Relaxed structures from a DFT study of the reaction O2* → 2 O* on Ru(10-15) precovered with 5.9 C2H5 per nm²

They can include metastable forms and reference structures, such as a clean host or a free molecule. Learned potentials proposed many of the starting structures, and made any amorphous part.

A slab (C16H40Ru80), relaxed in rev-vdW-DF2 with the first 40 atoms held:
136
Lattice="12.5651 0 0 -1.1695 10.7792 0 0 0 25" pbc="T T F"
Ru 6.883 0.747 6
Ru 6.591 3.442 6
Ru 6.299 6.136 6
Ru 6.006 8.831 6
Ru 0.308 0.034 6.134
Ru 0.016 2.728 6.134
Ru -0.276 5.423 6.134
Ru -0.569 8.118 6.134
Ru 4.544 1.856 6.803
Ru 4.252 4.551 6.803
Ru 3.96 7.246 6.803
Ru 3.667 9.941 6.803
Ru 10.535 1.143 6.937
Ru 10.242 3.838 6.937
Ru 9.95 6.533 6.937
Ru 9.657 9.227 6.937
Ru 2.498 0.271 7.607
Ru 2.205 2.966 7.607
Ru 1.913 5.661 7.607
Ru 1.621 8.355 7.607
Ru 8.196 2.252 7.741
Ru 7.903 4.947 7.741
Ru 7.611 7.642 7.741
Ru 7.318 10.337 7.741
Ru 0.159 1.381 8.411
Ru -0.134 4.075 8.411
Ru -0.426 6.77 8.411
Ru -0.718 9.465 8.411
Ru 6.149 0.667 8.544
Ru 5.857 3.362 8.544
Ru 5.564 6.057 8.544
Ru 5.272 8.752 8.544
Ru 10.385 2.49 9.214
Ru 10.092 5.185 9.214
Ru 9.8 7.88 9.214
Ru 9.508 10.574 9.214
Ru 3.81 1.777 9.348
Ru 3.518 4.471 9.348
Ru 3.225 7.166 9.348
Ru 2.933 9.861 9.348
Ru 8.355 0.898 10.011
Ru 8.046 3.599 9.997
Ru 7.761 6.298 10.01
Ru 7.454 8.987 10.005
Ru 1.771 0.196 10.127
Ru 1.462 2.889 10.113
Ru 1.187 5.601 10.127
Ru 0.889 8.28 10.107
Ru 5.988 2.027 10.787
Ru 5.695 4.69 10.797
Ru 5.413 7.421 10.796
Ru 5.125 10.081 10.794
Ru 11.416 6.685 10.938
Ru 11.09 9.375 10.894
Ru 11.977 1.307 10.953
Ru 11.661 3.994 10.951
Ru 3.934 0.442 11.648
Ru 3.595 3.111 11.594
Ru 3.038 8.501 11.63
Ru 9.623 2.402 11.688
Ru 9.332 5.09 11.704
Ru 3.345 5.811 11.653
Ru 9.067 7.804 11.683
Ru 8.772 10.483 11.713
Ru 1.602 1.535 12.313
Ru 1.278 4.217 12.309
Ru 0.65 9.646 12.326
Ru 7.298 3.509 12.444
Ru 0.967 6.906 12.426
Ru 7.565 0.843 12.46
Ru 6.96 6.177 12.465
Ru 6.787 8.883 12.517
Ru 12.204 0.022 13.146
Ru 11.588 5.32 13.145
Ru 11.252 8.111 13.092
Ru 11.883 2.649 13.162
Ru 5.327 1.891 13.319
Ru 5.048 4.647 13.284
Ru 4.644 7.295 13.305
Ru 4.391 10.046 13.276
H 7.811 0.962 14.333
H 7.21 6.221 14.327
H 10.306 3.078 14.397
H 9.451 4.551 14.397
H 9.8 8.675 14.533
C 7.639 8.949 14.535
H 2.443 2.133 14.643
C 10.477 4.189 14.614
C 0.677 6.476 14.552
H 3.036 9.551 14.603
C 6.688 0.868 14.659
C 6.136 5.896 14.653
H 2.723 7.886 14.653
H 7.801 10.022 14.72
H 3.986 4.048 14.807
H 8.898 7.13 14.762
C 3.588 8.554 14.792
H 5.43 10.487 14.761
C 4.434 2.997 14.94
H 1.594 4.527 14.914
H -0.371 6.12 14.855
H 5.655 6.926 14.875
C 12.229 1.069 15.01
H -0.082 2.191 15.021
H 0.666 7.49 15.002
C 8.885 8.203 15.004
H 2.699 5.888 15.146
H 6.79 8.643 15.172
C 1.658 5.564 15.292
H 0.61 0.668 15.419
C 3.24 2.159 15.41
H 10.098 1.137 15.529
H 3.528 1.115 15.613
H 5.158 3.104 15.756
C 11.059 0.813 15.959
H 7.059 4.46 15.997
C 6.796 1.279 16.135
C 10.829 4.376 16.09
C 6.433 5.362 16.061
H 9.044 8.309 16.095
H 7.13 2.323 16.22
C 4.088 8.515 16.238
H 9.801 10.521 16.189
H 2.801 2.576 16.338
H 11.861 4.072 16.322
H 10.721 5.433 16.386
H 1.45 5.535 16.379
H 5.062 9.008 16.377
H 5.825 1.182 16.642
H 5.506 5.104 16.594
H 4.193 7.476 16.586
H 7.526 0.65 16.674
H 10.157 3.787 16.741
H 6.977 6.108 16.667
H 11.193 1.345 16.918
H 3.371 9.01 16.918
